Relaxed point defects in BaZnSiO4 (P63)

Each is one defect in a periodic cell, named by the atoms that it adds and removes. Nearby atoms may have rearranged, and its site needn't be the most stable one. Unless it was free, the lattice is the bulk crystal's, which may come from another functional.

One interstitial Zn atom (Ba18O72Si18Zn19, charge +2), loosely relaxed in r2SCAN:
127
Lattice="9.0965 0 -8.7279 -4.5482 7.8778 -8.7279 4.5482 7.8778 8.7279" pbc="T T T"
Ba 4.208 7.799 -15.307
Si 6.18 5.369 -13.701
Si 6.144 10.462 -13.747
Si 1.399 7.836 -13.592
O 4.708 9.739 -13.509
O 2.796 7.17 -13.044
O 6.058 6.511 -12.558
O 6.46 11.531 -12.568
O 7.362 2.624 -10.86
O 3.216 5.116 -10.907
Ba 4.378 7.812 -10.913
O 2.926 10.089 -10.918
O 6.988 8.595 -10.705
Si -1.495 8.015 -9.358
Si 3.087 5.192 -9.277
Si 7.59 8.025 -9.287
O -0.016 8.673 -9.256
Si 2.988 10.428 -9.321
Si 7.54 2.601 -9.24
O 7.609 6.387 -9.225
Si 7.706 13.066 -9.247
O -1.452 6.4 -9.111
O 4.382 11.228 -9.027
O 6.277 13.817 -8.993
O 8.954 3.329 -8.859
O 1.708 5.959 -8.846
O 7.614 11.506 -8.784
O 7.592 1.047 -8.72
O 3.09 3.654 -8.733
O 4.353 6.068 -8.726
O 6.281 3.415 -8.612
Zn 6.124 5.345 -8.455
O 2.956 9.018 -8.474
O 8.913 13.858 -8.474
Zn 1.45 7.806 -8.379
Zn 6.019 10.473 -8.33
O 6.629 8.636 -8.131
O -2.423 8.659 -8.112
Ba 0.031 4.916 -6.884
Ba 9.043 5.364 -6.859
Ba 0.112 10.751 -6.918
Ba 9.063 10.282 -6.795
Ba 4.487 13.065 -6.763
Ba 4.528 2.524 -6.73
Ba 4.628 7.891 -6.561
O 6.403 5.648 -6.541
O 0.45 7.76 -6.503
Zn -1.523 7.908 -6.501
O -2.525 6.195 -6.384
O 5.415 10.546 -6.449
O 2.583 7.023 -5.052
O -1.804 9.248 -5.065
O 9.287 12.502 -5.109
Si 1.437 2.581 -4.96
Si 6.107 5.305 -4.974
Si 10.522 7.768 -4.965
Si 1.209 7.877 -4.993
Si 1.568 13.153 -4.985
Si 5.933 10.565 -4.905
O 4.709 4.47 -4.82
O 1.494 9.462 -4.764
O 6.016 1.575 -4.673
O -1.68 4.354 -4.709
O 7.345 9.755 -4.732
O 0.215 12.276 -4.703
O 2.86 1.868 -4.626
O 1.466 4.154 -4.53
O 9.191 6.973 -4.455
O 10.497 9.324 -4.47
O 6.101 12.14 -4.518
O 2.905 12.382 -4.47
O 7.377 4.47 -4.372
Zn 3.029 5.301 -4.281
O 5.942 6.759 -4.24
Zn 7.701 13.13 -4.159
Zn 7.577 2.568 -4.126
Zn 7.512 7.904 -4.119
O 4.642 15.089 -4.131
O 4.76 9.856 -4.004
Zn 2.921 10.496 -3.96
O 0.171 7.265 -3.896
Zn -1.652 7.821 -3.663
Ba 4.57 2.689 -2.532
Ba -0.164 10.511 -2.491
Ba 0.026 5.015 -2.393
Ba 9.179 5.098 -2.387
Ba 9.075 10.507 -2.356
Ba 4.634 13.028 -2.417
O 3.287 5.411 -2.343
Ba 4.607 7.901 -2.207
O 7.42 8.316 -2.214
O -1.009 13.132 -2.101
O 2.398 0.57 -2.038
O 2.469 10.703 -2.023
Si 3.077 5.238 -0.736
Si 7.626 7.905 -0.658
Si 3.021 10.561 -0.5
O 4.535 11.194 -0.453
O 3.07 3.644 -0.386
O 7.718 6.292 -0.446
O -0.006 8.653 -0.42
O 6.244 3.484 -0.253
O 1.66 5.921 -0.294
O 8.978 8.674 -0.176
O 3.124 8.986 -0.069
O 4.314 6.023 -0.009
Zn 1.619 7.804 0.138
O 6.296 8.445 0.116
Zn 6.128 5.376 0.157
Zn 6.116 10.354 0.247
Zn 10.597 7.765 0.285
Zn 1.58 2.7 0.419
Zn 1.624 13.288 0.423
O 2.092 11.415 0.555
O 6.265 5.439 2.121
O 1.424 7.752 2.131
Ba 4.51 7.826 2.101
O 5.707 10.387 2.164
O 1.725 3.345 2.278
O 10.438 7.543 2.253
O 2.775 7.014 4.291
O 5.948 6.763 4.389
O 4.734 9.663 4.459
Zn 2.957 10.405 4.624
Zn 3.124 5.175 4.695
Zn 7.412 7.941 4.819
Ba 4.363 7.864 6.431

One interstitial Zn atom (Ba18O72Si18Zn19, charge +1, atomic moments summing to 0.7 μB), loosely relaxed in r2SCAN:
127
Lattice="9.0965 0 -8.7279 -4.5482 7.8778 -8.7279 4.5482 7.8778 8.7279" pbc="T T T"
Ba 4.275 7.828 -15.282
Si 6.137 5.257 -13.652
Si 6.151 10.569 -13.693
Si 1.416 7.839 -13.594
O 4.791 9.709 -13.401
O 2.815 7.16 -13.067
O 6.289 11.773 -12.612
O 6.049 6.42 -12.519
O 7.357 2.48 -10.868
O 3.154 5.128 -10.902
Ba 4.413 7.822 -10.932
O 2.866 10.096 -10.921
O 7.027 8.532 -10.795
Si 7.525 2.578 -9.253
Si 3.071 5.196 -9.274
Si -1.496 8.007 -9.305
Si 7.581 8.01 -9.347
Si 2.981 10.426 -9.325
Si 7.685 13.07 -9.275
O 7.614 6.374 -9.236
O -0.008 8.645 -9.203
O -1.49 6.383 -9.108
O 4.377 11.231 -9.067
O 6.255 13.831 -9.049
O 8.938 3.318 -8.901
O 1.701 11.353 -8.925
O 1.697 5.945 -8.81
O 7.589 11.518 -8.783
O 6.254 3.421 -8.692
O 3.103 3.654 -8.743
O 4.346 6.07 -8.742
O 7.571 1.056 -8.648
Zn 6.119 5.347 -8.494
O 2.982 9.006 -8.499
O 8.867 13.883 -8.49
Zn 6.001 10.464 -8.365
Zn 1.467 7.795 -8.315
O 6.57 8.617 -8.225
O -2.418 8.648 -8.061
Ba -0.044 4.919 -6.89
Ba 9.051 5.385 -6.895
Ba 0.075 10.697 -6.876
Ba 4.545 2.532 -6.755
Ba 9.063 10.276 -6.818
Ba 4.466 13.047 -6.795
O 6.391 5.608 -6.573
Ba 4.621 7.883 -6.589
O 5.417 10.524 -6.467
O -2.726 5.948 -6.413
O 0.589 7.705 -6.446
Zn -1.547 7.847 -6.352
Si 1.456 2.592 -4.968
Si 6.111 5.288 -5.001
Si 10.541 7.786 -5.006
Si 1.571 13.197 -4.977
O 2.703 7.094 -4.867
Si 1.292 7.907 -4.929
O -1.618 9.599 -4.873
Si 5.931 10.569 -4.921
O 9.279 12.3 -4.9
O 4.715 4.459 -4.825
O 1.561 9.51 -4.797
O 6.08 1.582 -4.73
O -1.659 4.307 -4.667
O 7.344 9.761 -4.746
O 0.213 12.322 -4.727
O 2.882 1.886 -4.627
O 6.085 12.15 -4.554
O 1.467 4.172 -4.548
O 9.197 6.992 -4.528
O 10.484 9.342 -4.526
O 2.917 12.414 -4.499
O 7.387 4.456 -4.41
Zn 3.041 5.287 -4.258
O 5.965 6.751 -4.279
Zn 7.519 7.914 -4.152
Zn 7.63 2.56 -4.125
Zn 7.691 13.123 -4.149
O 4.778 9.862 -3.999
Zn 2.956 10.535 -3.967
O 4.676 15.161 -4.049
O 0.278 7.369 -3.773
Zn -1.655 7.815 -3.85
Ba 4.579 2.653 -2.501
Ba -0.167 10.479 -2.548
Ba -0.024 5.056 -2.408
Ba 9.091 5.198 -2.393
Ba 9.075 10.511 -2.388
Ba 4.633 13.041 -2.398
O 3.357 5.325 -2.329
Ba 4.594 7.862 -2.241
O 7.483 8.246 -2.239
O 2.47 10.735 -2.058
O -0.979 13.123 -2.112
O 2.417 0.599 -1.992
Si 3.077 5.208 -0.728
Si 7.612 7.909 -0.658
Si 3.01 10.55 -0.538
O 4.515 11.199 -0.458
O 7.683 6.301 -0.393
O -0.032 8.658 -0.409
O 3.063 3.623 -0.344
O 1.656 5.918 -0.35
O 8.959 8.67 -0.149
O 3.119 8.967 -0.145
O 4.291 6.011 0.018
Zn 1.605 7.8 0.098
O 6.262 8.48 0.051
Zn 6.099 5.367 0.197
Zn 6.113 10.385 0.23
Zn 10.584 7.756 0.311
Zn 1.554 2.672 0.422
Zn 1.568 13.241 0.399
O 2.053 11.364 0.516
O 6.273 5.561 2.142
O 1.491 7.741 2.095
Ba 4.511 7.846 2.079
O 5.726 10.397 2.157
O 1.618 3.341 2.269
O 10.382 7.496 2.267
O 2.794 7.076 4.301
O 5.962 6.782 4.453
O 4.768 9.664 4.46
Zn 2.974 10.352 4.62
Zn 3.13 5.231 4.696
Zn 7.419 7.97 4.855
Ba 4.383 7.86 6.459

One interstitial Si atom (Ba18O72Si19Zn18, charge +4), loosely relaxed in r2SCAN:
127
Lattice="9.0965 0 -8.7279 -4.5482 7.8778 -8.7279 4.5482 7.8778 8.7279" pbc="T T T"
Ba 4.438 7.688 -15.443
Si 5.962 10.581 -13.753
Si 6.107 5.273 -13.703
Si 1.571 7.845 -13.638
O 6.077 6.794 -13.081
O 2.894 7.118 -13.01
O 5.024 10.03 -12.479
Ba 4.543 7.517 -10.955
Zn 6.165 10.583 -10.996
O 7.34 2.432 -10.937
O -1.597 8.247 -10.883
O 7.225 12.224 -10.878
O 3.265 5.089 -10.821
O 7.11 8.852 -10.744
O 2.849 9.617 -10.643
O 4.816 11.12 -9.503
Si 7.516 2.626 -9.333
O 7.323 6.599 -9.278
Si -1.567 7.986 -9.288
Si 7.525 8.201 -9.256
Si 3.246 10.396 -9.296
Si 7.331 12.775 -9.3
Si 3.066 5.182 -9.206
O 8.883 3.457 -9.019
O -1.451 6.384 -8.975
O 8.763 13.472 -9.023
O 6.142 13.837 -9.024
O 1.671 5.995 -8.938
O 6.208 3.465 -8.835
O 9.004 8.692 -8.84
O 2.052 11.353 -8.835
O 7.607 1.117 -8.699
O -2.946 8.56 -8.65
O -0.23 8.781 -8.71
O 3.055 3.683 -8.607
O 4.307 6.057 -8.59
O 7.067 11.353 -8.463
Zn 6.119 5.338 -8.379
O 6.383 8.889 -8.25
Zn 1.141 7.615 -8.203
Si 5.64 10.36 -8.156
O 3.938 9.495 -8.117
Ba 9.192 5.268 -6.875
Ba -0.105 5.001 -6.76
Ba 9.271 10.6 -6.778
Ba 4.701 2.643 -6.704
Ba 0.157 10.685 -6.71
Ba 4.408 13.426 -6.656
O 5.448 10.878 -6.625
O 9.745 2.372 -6.398
O 6.466 5.282 -6.432
O 1.364 7.356 -6.339
Ba 4.405 7.55 -6.346
Si 5.961 10.594 -5.057
Si 1.462 2.632 -4.988
Si 10.609 7.772 -4.972
O 7.385 9.831 -5.022
Si 1.546 13.175 -4.893
O 10.649 4.31 -4.845
Si 6.161 5.206 -4.822
O 9.094 7.183 -4.803
Si 1.467 7.831 -4.774
O 10.618 9.391 -4.76
O 1.641 9.457 -4.778
O -1.687 9.848 -4.82
O 2.914 1.939 -4.708
O 6.166 1.565 -4.596
O 1.467 4.225 -4.618
O 4.718 4.472 -4.612
O -1.646 4.469 -4.524
O 9.319 12.328 -4.531
O 4.833 9.623 -4.427
O 6.006 12.086 -4.437
O 0.223 12.354 -4.396
O 2.899 12.41 -4.391
O 4.729 15.047 -4.385
O 6.04 6.746 -4.273
O 2.79 7.095 -4.155
Zn 7.464 8.06 -4.25
Zn 3.149 10.504 -4.158
Zn 7.61 13.072 -4.058
O 7.331 4.386 -4.029
Zn 3.033 5.158 -3.979
Zn -1.634 8.072 -4.048
O 11.606 7.049 -3.871
O 0.156 7.438 -3.89
Zn 7.635 2.498 -3.795
Ba 9.12 5.705 -2.575
Ba 0.347 10.371 -2.511
Ba 4.621 2.524 -2.434
Ba 0.049 5.125 -2.412
Ba 9.158 10.527 -2.359
Ba 4.591 13.203 -2.365
O 7.726 8.175 -2.277
Ba 4.559 7.858 -2.225
O 2.997 10.148 -2.233
O 2.996 4.625 -2.086
Si 7.62 7.963 -0.656
Si 3.09 10.471 -0.639
Si 2.952 5.117 -0.532
O 1.638 6.079 -0.383
O 7.64 6.359 -0.317
O 4.418 11.36 -0.341
O 4.322 5.95 -0.179
O 1.733 11.287 -0.239
O 6.219 8.591 -0.124
O 8.926 8.684 -0.006
O 3.139 9.035 0.121
Zn 1.544 13.168 0.139
Zn 6.095 5.333 0.196
Zn 10.638 7.831 0.255
Zn 1.634 7.856 0.34
Zn 6.037 10.464 0.278
O 2.82 3.807 0.439
Zn 1.339 2.555 0.463
Ba 4.633 7.839 2.044
O 1.551 13.252 2.122
O 6.123 5.338 2.199
O 1.974 7.38 2.244
O 10.725 7.597 2.21
O 5.592 10.403 2.17
O 6.013 6.829 4.372
O 4.827 9.708 4.532
Zn 7.531 7.986 4.637
Zn 3.031 10.432 4.588
Zn 3.05 5.204 4.694
Ba 4.525 7.969 6.492

O in place of one Ba atom (Ba17O73Si18Zn18, charge -2), loosely relaxed in r2SCAN:
126
Lattice="9.0965 0 -8.7279 -4.5482 7.8778 -8.7279 4.5482 7.8778 8.7279" pbc="T T T"
Ba 4.573 7.949 -15.264
Si 6.101 5.246 -13.662
Si 1.544 7.757 -13.712
Si 5.947 10.517 -13.419
O 2.827 7.149 -12.909
O 6.006 6.618 -12.78
O 4.757 9.643 -12.749
O 7.196 8.623 -10.915
O 3.707 5.174 -10.848
Ba 4.512 7.808 -10.8
O -1.251 8.335 -10.804
O 2.643 9.956 -10.75
Si 7.452 2.47 -9.49
O 7.375 6.463 -9.398
Si 7.506 8.078 -9.4
Si 3.174 5.185 -9.308
Si 7.67 13.139 -9.343
O 1.769 6.031 -9.196
Si -1.471 7.968 -9.23
Si 2.925 10.434 -9.217
O 6.248 3.475 -9.073
O 4.314 11.292 -9.097
O 7.558 11.555 -8.974
O 2.991 3.632 -8.847
O -2.853 8.673 -8.695
O 1.681 11.362 -8.713
O 7.591 1.187 -8.491
Zn 6.275 5.298 -8.373
O 4.346 5.922 -8.436
O -0.191 8.474 -8.363
O 6.355 8.686 -8.406
O 3.069 9.05 -8.362
Zn 5.969 10.584 -8.412
O 8.78 13.917 -8.435
Zn 1.608 7.777 -8.32
Ba 4.69 2.742 -6.873
Ba -0.215 10.7 -6.859
Ba -0.054 5.301 -6.803
Ba 9.006 10.326 -6.844
Ba 4.495 13.243 -6.834
O 6.493 5.014 -6.492
O -2.7 5.731 -6.466
Ba 4.555 7.766 -6.53
O 5.905 11.017 -6.49
O 6.298 15.23 -6.548
O 1.801 7.221 -6.434
O 9.749 2.886 -6.163
Si 10.576 7.812 -5.039
Si 1.474 2.694 -4.912
O 4.562 4.542 -4.863
Si 6.085 5.164 -4.944
Si 1.46 7.796 -4.944
O 1.397 9.426 -4.876
O -1.819 9.625 -4.937
Si 6.035 10.58 -4.929
Si 1.628 13.239 -4.943
O 6.069 1.503 -4.811
O 2.883 1.872 -4.776
O 7.373 9.656 -4.773
O 9.244 12.297 -4.843
O 10.512 9.43 -4.747
O 2.935 12.287 -4.692
O 0.24 12.398 -4.75
O -1.722 4.329 -4.463
O 6.023 6.734 -4.47
O 0.039 7.136 -4.477
O 4.728 9.693 -4.482
O 4.688 14.952 -4.514
O 9.299 7.089 -4.349
O 1.583 4.173 -4.225
Zn 2.938 10.412 -4.231
Zn 7.557 7.842 -4.146
Zn 3.082 5.383 -3.965
O 2.703 7.278 -4.021
Zn -1.67 7.931 -4.025
O 6.16 11.921 -4.012
Zn 7.686 13.129 -4.002
Zn 7.527 2.461 -3.949
O 10.852 3.988 -3.895
O 7.044 4.326 -3.928
Ba 4.645 2.774 -2.593
Ba 9.038 10.457 -2.516
Ba -0.075 10.6 -2.483
Ba -0.136 5.315 -2.438
Ba 9.018 5.278 -2.419
Ba 4.371 13.168 -2.431
Ba 4.605 8.029 -2.277
O 2.702 10.516 -2.266
O 3.999 5.419 -2.205
O 7.433 8.228 -2.187
O 11.606 9.731 -2.226
O -0.865 13.232 -2.146
O -0.195 3.18 -0.919
Si 3.22 5.254 -0.774
O 1.815 6.062 -0.821
O 3.05 3.642 -0.595
Si 7.558 7.95 -0.583
Si 2.924 10.516 -0.645
O 10.774 6.013 -0.466
O 2.937 14.214 -0.383
O 7.574 6.335 -0.331
O -0.108 8.634 -0.306
O 4.317 11.322 -0.334
O 3.045 8.974 -0.126
Zn 1.42 2.761 -0.019
O 8.937 8.621 -0.034
O 1.654 11.297 0.026
O 6.225 8.602 0.102
Zn 1.517 7.672 0.171
Zn 10.682 7.806 0.277
Zn 5.957 10.512 0.315
Zn 6.048 5.384 0.386
O 4.193 5.899 0.364
Zn 1.475 13.197 0.376
O 1.706 3.536 1.742
O 1.553 7.72 2.079
Ba 4.421 7.982 2.091
O 5.628 10.743 2.241
O 6.328 5.94 2.269
O 2.876 7.185 4.292
O 4.818 9.688 4.492
Zn 3.141 5.331 4.672
Zn 7.59 7.991 4.718
Zn 2.984 10.312 4.677
O 6.202 6.638 4.801
Ba 4.607 7.901 6.555

O in place of one Ba atom (Ba17O73Si18Zn18, charge -4), relaxed in r2SCAN:
126
Lattice="9.0965 0 -8.7279 -4.5482 7.8778 -8.7279 4.5482 7.8778 8.7279" pbc="T T T"
Ba 4.665 8.008 -15.316
Si 1.531 7.78 -13.715
Si 6.068 10.575 -13.651
Si 6.153 5.262 -13.636
O 4.816 9.702 -13.059
O 6.007 6.702 -12.873
O 2.816 7.174 -12.91
O 3.367 5.077 -10.887
O -1.55 8.285 -10.889
O 7.158 8.795 -10.906
Ba 4.538 7.719 -10.817
O 2.711 9.939 -10.847
O 7.079 6.493 -9.725
Si 7.502 2.393 -9.48
Si 7.42 8.054 -9.469
Si 3.043 5.213 -9.281
Si -1.49 7.911 -9.291
Si 2.936 10.417 -9.3
Si 7.699 13.085 -9.294
O 1.593 5.985 -9.126
O 4.311 11.291 -9.15
O 6.256 13.841 -9.14
O 6.443 3.535 -9.029
O 8.928 8.397 -8.985
O 1.647 11.317 -8.849
O 7.57 11.525 -8.821
O 2.954 3.677 -8.716
O -0.114 8.603 -8.727
O 4.162 6.1 -8.563
O -2.818 8.418 -8.559
O 8.833 13.893 -8.451
O 7.537 1.156 -8.416
Zn 1.602 7.776 -8.366
O 6.305 8.641 -8.431
O 3.059 9.044 -8.434
Zn 5.947 10.525 -8.428
Zn 7.175 5.219 -8.22
O 9.092 5.238 -8.172
Ba 4.791 2.869 -6.937
Ba 9.214 10.172 -6.936
Ba -0.329 10.59 -6.934
Ba 0.006 5.253 -6.805
Ba 4.551 13.129 -6.777
Ba 4.592 7.705 -6.587
O 6.322 5.256 -6.52
O -2.601 5.634 -6.458
O 1.645 7.313 -6.453
O 5.461 10.618 -6.531
O 6.232 15.191 -6.535
Si 5.971 10.54 -4.991
Si 1.6 13.191 -4.984
Si 1.466 2.693 -4.912
Si 6.121 5.207 -4.917
Si 1.486 7.805 -4.907
Si 10.552 7.851 -4.908
O 7.383 9.731 -4.855
O 6.083 1.529 -4.842
O 2.885 1.884 -4.828
O 4.675 4.44 -4.765
O 1.48 9.438 -4.818
O 10.611 9.488 -4.767
O -1.629 9.729 -4.753
O 9.292 12.316 -4.812
O 0.192 12.376 -4.839
O 6.112 12.089 -4.485
O 4.68 15.006 -4.451
O 5.999 6.739 -4.353
O 2.864 12.308 -4.442
O 1.61 4.206 -4.306
O -1.709 4.382 -4.295
O 0.101 7.178 -4.304
O 4.815 9.744 -4.159
O 10.761 4.111 -4.144
O 7.245 4.375 -4.094
O 2.8 7.212 -4.133
O 9.262 7.303 -4.092
Zn 2.996 10.401 -4.102
Zn 7.695 13.148 -4.113
Zn 7.593 2.478 -4.028
Zn 3.167 5.321 -3.954
Zn -1.642 7.973 -3.959
Zn 7.444 7.95 -4.036
Ba 4.592 2.609 -2.504
Ba 0.009 10.548 -2.495
Ba 9.057 10.477 -2.503
Ba 9.1 5.254 -2.441
Ba 4.571 13.13 -2.446
Ba 0.007 5.257 -2.292
O 4.037 5.17 -2.177
O 11.548 9.649 -2.181
O 2.71 10.259 -2.154
Ba 4.417 7.971 -2.082
O 7.253 8.441 -2.124
O -0.893 13.11 -2.121
O -0.071 2.875 -1.006
O 2.087 6.382 -0.983
Si 3.267 5.304 -0.739
Si 7.55 8.01 -0.576
Si 2.992 10.517 -0.556
O 7.621 6.382 -0.425
O 4.384 11.392 -0.413
O 3.123 14.146 -0.421
O 2.81 3.822 -0.265
O 8.973 8.677 -0.123
O 1.7 11.369 -0.016
O 3.203 9.122 0.195
Zn 6.147 5.34 0.291
O 4.334 5.968 0.304
Zn 10.642 7.767 0.289
O 6.296 8.586 0.286
Zn 5.923 10.481 0.361
Zn 1.565 13.27 0.353
Zn 0.974 3.588 0.511
Zn 0.932 6.91 0.532
O 1.358 2.796 2.199
O 6.477 5.674 2.195
O 1.413 7.639 2.219
Ba 4.379 7.921 2.15
O 5.502 10.679 2.272
O 2.838 7.191 4.397
O 6.027 6.731 4.545
Zn 7.512 7.969 4.619
O 4.848 9.725 4.591
Zn 3.157 5.328 4.69
Zn 3.029 10.352 4.78
Ba 4.692 7.939 6.634

O in place of one Ba atom (Ba17O73Si18Zn18, charge -1, atomic moments summing to 0.9 μB), loosely relaxed in r2SCAN:
126
Lattice="9.0965 0 -8.7279 -4.5482 7.8778 -8.7279 4.5482 7.8778 8.7279" pbc="T T T"
Ba 4.543 7.85 -15.229
Si 6.1 5.227 -13.656
Si 1.517 7.768 -13.674
Si 5.968 10.534 -13.383
O 2.831 7.16 -12.919
O 4.727 9.666 -12.868
O 5.983 6.647 -12.846
O 7.225 8.656 -10.983
O 3.701 5.185 -10.858
Ba 4.517 7.792 -10.82
O 2.659 9.943 -10.76
Si 7.429 2.467 -9.474
O 7.336 6.476 -9.479
Si 7.498 8.088 -9.458
Si 3.168 5.181 -9.317
Si 7.686 13.135 -9.319
O 1.754 6.014 -9.204
Si -1.507 8.037 -9.214
Si 2.934 10.441 -9.232
O 6.225 3.48 -9.092
O 4.318 11.301 -9.117
O 7.567 11.552 -8.959
O 2.987 3.625 -8.865
O 1.682 11.37 -8.742
O -0.125 8.564 -8.54
O -2.812 8.74 -8.485
O 6.326 8.687 -8.488
O 7.584 1.215 -8.436
Zn 6.263 5.312 -8.407
O 4.33 5.927 -8.442
O 3.064 9.065 -8.364
Zn 5.966 10.588 -8.427
O 8.801 13.908 -8.411
Zn 1.622 7.763 -8.35
Ba 4.686 2.761 -6.872
Ba 8.997 10.351 -6.853
Ba -0.132 10.65 -6.867
Ba -0.015 5.265 -6.775
Ba 4.484 13.217 -6.814
Ba 4.576 7.78 -6.554
O 6.5 5.063 -6.522
O -2.655 5.65 -6.468
O 1.792 7.244 -6.453
O 5.884 10.97 -6.503
O 6.228 15.24 -6.517
O 9.763 3.125 -6.197
O -1.897 9.607 -5.097
Si 6.116 5.175 -4.964
Si 1.462 7.789 -4.952
Si 10.603 7.781 -5.044
Si 1.484 2.677 -4.909
O 1.405 9.423 -4.865
Si 6.032 10.57 -4.934
O 9.223 12.312 -4.858
Si 1.629 13.211 -4.937
O 6.046 1.514 -4.786
O 2.897 1.864 -4.774
O 4.609 4.521 -4.848
O 10.565 9.412 -4.833
O 7.385 9.669 -4.767
O 0.242 12.359 -4.751
O 2.934 12.264 -4.663
O 6.025 6.739 -4.469
O 0.027 7.141 -4.51
O 4.746 9.665 -4.467
O -1.75 4.326 -4.378
O 4.684 14.968 -4.405
O 9.313 7.106 -4.331
O 1.587 4.169 -4.248
Zn 7.566 7.846 -4.159
Zn 2.965 10.388 -4.219
Zn -1.674 7.938 -4.083
O 7.12 4.36 -3.971
Zn 3.109 5.349 -3.982
O 2.679 7.238 -4.018
O 6.135 11.933 -4.045
Zn 7.667 13.13 -4
Zn 7.491 2.485 -3.935
O 10.888 3.988 -3.878
Ba 4.622 2.726 -2.551
Ba -0.109 5.331 -2.462
Ba 9.037 10.455 -2.516
Ba 9.02 5.329 -2.39
Ba 0.007 10.62 -2.416
Ba 4.37 13.116 -2.404
Ba 4.599 7.986 -2.274
O 2.776 10.454 -2.255
O 3.958 5.342 -2.181
O 7.433 8.201 -2.192
O 11.614 9.7 -2.205
O 2.995 0.587 -2.06
O -0.829 13.222 -2.115
O -0.219 3.2 -0.902
O 1.803 6.019 -0.767
Si 3.215 5.232 -0.73
Si 7.565 7.957 -0.585
Si 2.937 10.495 -0.629
O 3.052 3.617 -0.477
O 10.801 6.026 -0.447
O 2.928 14.286 -0.374
O 7.597 6.347 -0.309
O -0.118 8.618 -0.32
O 4.306 11.322 -0.281
Zn 1.408 2.738 -0.119
O 3.029 8.968 -0.074
O 8.942 8.645 -0.047
O 1.638 11.302 -0.042
O 6.223 8.599 0.091
Zn 1.506 7.662 0.194
Zn 10.674 7.818 0.298
Zn 5.962 10.507 0.317
Zn 6.065 5.398 0.372
O 4.208 5.895 0.373
Zn 1.507 13.195 0.371
O 1.555 3.745 1.728
O 1.606 7.566 2.093
Ba 4.447 7.957 2.107
O 5.641 10.712 2.244
O 6.335 5.89 2.27
O 2.897 7.187 4.345
O 4.825 9.685 4.504
Zn 3.197 5.344 4.716
Zn 7.553 7.985 4.731
Zn 2.985 10.297 4.694
O 6.183 6.616 4.794
Ba 4.623 7.898 6.563

O in place of one Ba atom (Ba17O73Si18Zn18, charge -3, atomic moments summing to 0.8 μB), loosely relaxed in r2SCAN:
126
Lattice="9.0965 0 -8.7279 -4.5482 7.8778 -8.7279 4.5482 7.8778 8.7279" pbc="T T T"
Ba 4.663 7.99 -15.305
Si 6.149 5.266 -13.676
Si 1.532 7.783 -13.706
Si 6.057 10.571 -13.615
O 4.829 9.69 -12.986
O 6.03 6.683 -12.869
O 2.813 7.172 -12.899
O 3.434 5.09 -10.892
O 7.21 8.744 -10.91
Ba 4.539 7.739 -10.835
O 2.703 9.932 -10.835
O 7.259 6.453 -9.694
Si 7.493 2.448 -9.464
Si 7.462 8.05 -9.459
Si 3.093 5.2 -9.289
Si -1.502 7.941 -9.304
Si 2.937 10.416 -9.292
Si 7.697 13.086 -9.287
O 1.644 5.976 -9.134
O 4.317 11.281 -9.141
O 6.26 13.851 -9.128
O 6.375 3.522 -8.979
O 8.941 8.448 -8.925
O 2.965 3.654 -8.756
O -0.104 8.608 -8.762
O 1.648 11.32 -8.841
O 7.564 11.524 -8.819
O -2.814 8.485 -8.564
O 7.578 1.174 -8.453
O 4.24 6.039 -8.545
O 6.292 8.598 -8.465
O 8.835 13.898 -8.451
Zn 1.609 7.773 -8.392
O 3.066 9.038 -8.432
Zn 5.951 10.505 -8.423
Zn 7.001 5.235 -8.247
O 9.079 5.242 -7.897
Ba 4.726 2.833 -6.895
Ba 0.009 5.251 -6.862
Ba 9.22 10.248 -6.9
Ba -0.264 10.533 -6.889
Ba 4.551 13.127 -6.771
Ba 4.571 7.722 -6.57
O 6.376 5.32 -6.477
O -2.611 5.66 -6.492
O 1.664 7.307 -6.481
O 5.473 10.611 -6.53
O 6.245 15.21 -6.53
Si 1.467 2.693 -4.953
Si 5.975 10.544 -4.986
Si 1.594 13.191 -4.983
O 2.882 1.886 -4.854
Si 6.132 5.222 -4.886
Si 1.486 7.808 -4.943
Si 10.562 7.847 -4.874
O 6.079 1.533 -4.831
O 4.683 4.453 -4.782
O 1.487 9.438 -4.848
O 10.598 9.484 -4.756
O 7.39 9.738 -4.85
O 9.29 12.323 -4.841
O 0.184 12.377 -4.831
O -1.628 9.743 -4.745
O 6.111 12.09 -4.474
O 4.677 15.01 -4.453
O 1.614 4.227 -4.407
O -1.699 4.371 -4.39
O 0.085 7.185 -4.379
O 2.858 12.307 -4.443
O 5.989 6.744 -4.299
O 4.819 9.741 -4.16
O 10.762 4.119 -4.137
O 7.234 4.367 -4.06
O 2.771 7.211 -4.126
O 9.259 7.297 -4.087
Zn 3 10.398 -4.109
Zn 7.698 13.147 -4.11
Zn 7.591 2.473 -4.016
Zn 3.167 5.325 -4.009
Zn -1.647 7.98 -3.99
Zn 7.449 7.962 -4.034
Ba 4.598 2.597 -2.501
Ba -0.003 5.255 -2.517
Ba 9.057 10.484 -2.5
Ba 0.02 10.566 -2.498
Ba 9.106 5.251 -2.425
Ba 4.567 13.135 -2.449
O 2.964 0.433 -2.174
O 3.915 5.155 -2.191
O 11.605 9.744 -2.192
O 2.698 10.213 -2.172
Ba 4.444 7.955 -2.106
O 7.261 8.453 -2.119
O -0.892 13.11 -2.112
O -0.124 3.092 -0.934
O 1.914 6.2 -0.9
Si 3.225 5.257 -0.72
Si 7.551 8.004 -0.574
Si 2.972 10.482 -0.576
O 7.606 6.376 -0.427
O 4.366 11.355 -0.428
O 3.111 14.175 -0.429
O 2.86 3.766 -0.195
O 8.977 8.663 -0.116
O 1.693 11.366 -0.051
O 3.145 9.079 0.176
Zn 6.122 5.347 0.292
O 4.297 5.999 0.256
Zn 10.663 7.781 0.301
O 6.289 8.575 0.281
Zn 5.927 10.47 0.329
Zn 1.563 13.269 0.323
Zn 1.052 3.483 0.522
Zn 0.973 7.026 0.545
O 1.279 2.761 2.241
O 6.455 5.673 2.192
Ba 4.386 7.919 2.154
O 5.486 10.65 2.238
O 1.483 7.599 2.257
O 6.022 6.732 4.542
O 2.846 7.216 4.467
Zn 7.506 7.971 4.612
O 4.862 9.755 4.598
Zn 3.156 5.335 4.698
Zn 3.032 10.352 4.728
Ba 4.673 7.928 6.617
